Relaxed structures: In0.1875Ga0.8125Sb/Al0.125Ga0.875Sb on InAs(001)

Each layer is strained to the substrate's lattice, and an alloy is one quasirandom cell.

A superlattice of the two layers (Al4Ga40In4Sb48), relaxed in r2SCAN:
96
Lattice="8.6069 0 0 0 8.6069 0 0 0 37.2855" pbc="T T T"
Ga 0.003 4.307 0.821
Ga 4.301 4.305 0.787
In 0.003 8.605 0.831
Ga 4.3 8.604 0.781
Sb 6.429 4.304 2.346
Sb 6.34 0.001 2.426
Sb 2.178 4.308 2.35
Sb 2.267 8.605 2.432
Ga 2.214 2.173 3.919
Ga 6.391 2.172 3.919
Ga 2.214 6.436 3.924
Ga 6.391 6.436 3.919
Sb -0.001 2.153 5.341
Sb 8.605 6.456 5.343
Sb 4.303 2.166 5.552
Sb 4.304 6.443 5.554
Ga 4.303 0.001 7.102
In 8.606 0.002 7.087
Ga 4.303 4.304 7.097
In 8.606 4.304 7.087
Sb 2.237 0.001 8.742
Sb 6.368 0.001 8.743
Sb 2.251 4.304 8.721
Sb 6.354 4.304 8.722
Ga 2.205 2.167 10.263
Ga 6.4 2.167 10.264
Ga 2.205 6.442 10.264
Ga 6.4 6.442 10.264
Sb 8.606 2.233 11.717
Sb 8.606 6.375 11.718
Sb 4.303 2.15 11.875
Sb 4.303 6.458 11.875
Ga -0.001 4.304 13.348
Ga 4.303 0.001 13.418
In 8.606 0.001 13.368
Ga 4.303 4.303 13.404
Sb 2.141 4.303 14.921
Sb 6.465 4.304 14.923
Sb 2.226 0.002 15.022
Sb 6.379 0 15.024
Ga 2.167 2.181 16.506
Ga 6.439 2.181 16.507
Ga 2.167 6.427 16.501
Ga 6.439 6.427 16.506
Sb 0 2.162 18.025
Sb 0.003 6.444 18.02
Sb 4.303 2.18 18.062
Sb 4.3 6.427 18.057
Ga 0.003 4.306 19.57
Ga 4.301 4.306 19.62
Al 0.002 8.603 19.567
Ga 4.301 8.604 19.567
Sb 2.159 0 21.122
Sb 2.141 4.304 21.133
Sb 6.467 4.311 21.124
Sb 6.448 8.598 21.112
Ga 2.152 2.15 22.667
Al 6.456 2.148 22.663
Ga 2.152 6.457 22.665
Ga 6.456 6.456 22.663
Sb 0.007 2.148 24.209
Sb 4.297 2.153 24.207
Sb 0 6.459 24.202
Sb 4.304 6.454 24.199
Ga 0.003 4.305 25.74
Ga 4.301 4.305 25.738
Ga 0.003 8.605 25.743
Ga 4.301 8.605 25.739
Sb 6.456 0 27.273
Sb 2.155 4.305 27.277
Sb 6.453 4.303 27.274
Sb 2.151 8.604 27.276
Ga 2.153 2.151 28.811
Ga 6.454 2.151 28.811
Ga 2.153 6.455 28.81
Ga 6.455 6.455 28.81
Sb 4.304 2.141 30.348
Sb 0 2.154 30.348
Sb 0.003 6.45 30.344
Sb 4.302 6.465 30.345
Ga 0.002 4.305 31.883
Ga 4.302 4.305 31.857
Al 0.002 8.603 31.9
Ga 4.3 8.604 31.904
Sb 2.17 4.303 33.406
Sb 6.438 4.307 33.398
Sb 6.45 8.595 33.448
Sb 2.157 0 33.458
Ga 2.173 2.175 34.972
Al 6.442 2.168 34.968
Ga 2.171 6.432 34.969
Ga 6.437 6.429 34.967
Sb 0.01 2.239 36.479
Sb 4.3 2.156 36.538
Sb 0.001 6.371 36.471
Sb 4.304 6.449 36.53
